Relaxed surfaces of Zr3InN (Cmcm)

Miller indices refer to the conventional cell with roughly a = 3.4 Å, b = 12.0 Å, c = 9.3 Å. A slab's termination, or an adsorbate's site, needn't be the most stable one. Unless it was free, the lattice is the bulk crystal's, which may come from another functional.

A (130) slab (8 In, 8 N and 24 Zr atoms), relaxed in r2SCAN:
40
Lattice="7.8308 0 0 0 9.1877 0 0 0 23.98" pbc="T T F"
In 2.265 6.891 7.491
Zr 7.72 4.953 7.88
Zr 7.72 8.828 7.88
Zr 5.238 6.891 7.987
N 5.655 0.014 8.145
N 5.655 4.58 8.145
In 1.202 2.297 8.204
Zr 3.526 0.397 8.561
Zr 6.018 2.297 8.581
Zr 3.526 4.197 8.561
In 0.155 6.891 10.047
Zr 5.678 4.933 10.436
Zr 3.171 6.891 10.445
Zr 5.678 8.848 10.436
N 3.468 0.02 10.757
N 3.468 4.574 10.757
Zr 1.274 0.4 10.959
Zr 1.274 4.194 10.959
Zr 3.865 2.297 11.057
In 6.838 2.297 11.349
In 5.692 6.891 12.631
Zr 0.834 6.891 12.923
Zr 3.425 4.994 13.021
Zr 3.425 8.788 13.021
N 1.231 4.613 13.223
N 1.231 9.168 13.223
Zr 6.852 0.339 13.544
Zr 1.528 2.297 13.535
Zr 6.852 4.254 13.544
In 4.544 2.297 13.933
Zr 1.173 4.991 15.419
Zr 6.511 6.891 15.399
Zr 1.173 8.791 15.419
N 6.874 4.608 15.835
In 3.497 6.891 15.776
N 6.874 9.174 15.835
Zr 7.292 2.297 15.993
Zr 4.809 0.359 16.1
Zr 4.809 4.235 16.1
In 2.434 2.297 16.489

A (130) slab with CO added as an adsorbate (1 C, 8 In, 8 N, 1 O and 24 Zr atoms), relaxed in r2SCAN with the first 20 atoms held:
42
Lattice="7.8308 0 0 0 9.1877 0 0 0 23.98" pbc="T T F"
In 2.265 6.891 6.241
Zr 7.72 4.953 6.63
Zr 7.72 8.828 6.63
Zr 5.238 6.891 6.737
N 5.655 0.014 6.895
N 5.655 4.58 6.895
In 1.202 2.297 6.954
Zr 3.526 0.397 7.311
Zr 6.018 2.297 7.331
Zr 3.526 4.197 7.311
In 0.155 6.891 8.797
Zr 5.678 4.933 9.186
Zr 3.171 6.891 9.195
Zr 5.678 8.848 9.186
N 3.468 0.02 9.507
N 3.468 4.574 9.507
Zr 1.274 0.4 9.709
Zr 1.274 4.194 9.709
Zr 3.865 2.297 9.807
In 6.838 2.297 10.099
In 5.688 6.895 11.398
Zr 0.857 6.897 11.681
Zr 3.427 8.804 11.745
Zr 3.423 4.985 11.754
N 1.228 4.599 11.988
N 1.234 9.18 11.98
Zr 6.873 0.344 12.288
Zr 1.574 2.294 12.256
Zr 6.871 4.256 12.277
In 4.578 2.312 12.666
Zr 6.524 6.899 14.135
Zr 1.181 4.965 14.186
Zr 1.183 8.823 14.183
In 3.498 6.876 14.44
N 6.878 4.629 14.506
N 6.882 9.149 14.544
Zr 4.778 0.388 14.925
Zr 7.151 2.283 14.873
Zr 4.815 4.244 14.966
In 2.316 2.284 15.282
C 5.105 2.119 16.032
O 5.596 3.143 16.675
